Relaxed crystal structures

FeAl(PO4)2 (C2), relaxed in r2SCAN:
{"group": "C2", "cell": {"a": 7.178, "b": 7.155, "c": 7.046, "beta": 89.8}, "sites": [["Al", "2a", 0, 0.193, 0], ["Fe", "2b", 0, 0.8068, 0.5], ["P", "4c", 0.3094, -0.0002, 0.7546], ["O", "4c", 0.1788, 0.0497, 0.9187], ["O", "4c", 0.1995, 0.9566, 0.5734], ["O", "4c", 0.4398, 0.1648, 0.7126], ["O", "4c", 0.425, 0.8298, 0.8111]]}

BeSi(PO4)2 (C2), relaxed in r2SCAN:
{"group": "C2", "cell": {"a": 6.75, "b": 6.719, "c": 6.515, "beta": 90.18}, "sites": [["Si", "2a", 0, 0.193, 0], ["Be", "2b", 0, 0.8171, 0.5], ["P", "4c", 0.3126, 0.0119, 0.7344], ["O", "4c", 0.183, 0.0527, 0.9321], ["O", "4c", 0.1868, 0.9567, 0.5553], ["O", "4c", 0.4493, 0.1836, 0.7005], ["O", "4c", 0.4391, 0.8268, 0.8042]]}

BeTi(PO4)2 (C2), relaxed in r2SCAN:
{"group": "C2", "cell": {"a": 7.038, "b": 6.981, "c": 6.779, "beta": 91.43}, "sites": [["Ti", "2a", 0, 0.198, 0], ["Be", "2b", 0, 0.8204, 0.5], ["P", "4c", 0.3114, 0.0191, 0.7241], ["O", "4c", 0.2007, 0.057, 0.9209], ["O", "4c", 0.1766, 0.9593, 0.5623], ["O", "4c", 0.436, 0.1875, 0.6836], ["O", "4c", 0.4411, 0.8444, 0.7884]]}

AlBP2O8 (C2), relaxed in r2SCAN:
{"group": "C2", "cell": {"a": 6.598, "b": 6.532, "c": 6.532, "beta": 90.82}, "sites": [["Al", "2a", 0, 0.19, 0], ["B", "2b", 0, 0.8188, 0.5], ["P", "4c", 0.3168, 0.0041, 0.7301], ["O", "4c", 0.2074, 0.043, 0.9312], ["O", "4c", 0.1713, 0.955, 0.5524], ["O", "4c", 0.4442, 0.1934, 0.6762], ["O", "4c", 0.4589, 0.8248, 0.7726]]}

CoSi(PO4)2 (C2), relaxed in r2SCAN:
{"group": "C2", "cell": {"a": 6.893, "b": 6.793, "c": 6.965, "beta": 89.52}, "sites": [["Si", "2a", 0, 0.193, 0], ["Co", "2b", 0, 0.8193, 0.5], ["P", "4c", 0.3222, 0.0189, 0.7571], ["O", "4c", 0.1751, 0.0516, 0.9295], ["O", "4c", 0.2194, 0.9824, 0.5724], ["O", "4c", 0.4628, 0.1872, 0.7474], ["O", "4c", 0.4321, 0.8263, 0.8207]]}

MgSi(PO4)2 (C2), no spin, relaxed in r2SCAN:
{"group": "C2", "cell": {"a": 6.947, "b": 6.861, "c": 7.035, "beta": 89.33}, "sites": [["Si", "2a", 0, 0.193, 0], ["Mg", "2b", 0, 0.8139, 0.5], ["P", "4c", 0.3184, 0.0143, 0.7577], ["O", "4c", 0.1726, 0.0522, 0.928], ["O", "4c", 0.2144, 0.9706, 0.5783], ["O", "4c", 0.4567, 0.1802, 0.741], ["O", "4c", 0.4285, 0.8255, 0.8248]]}
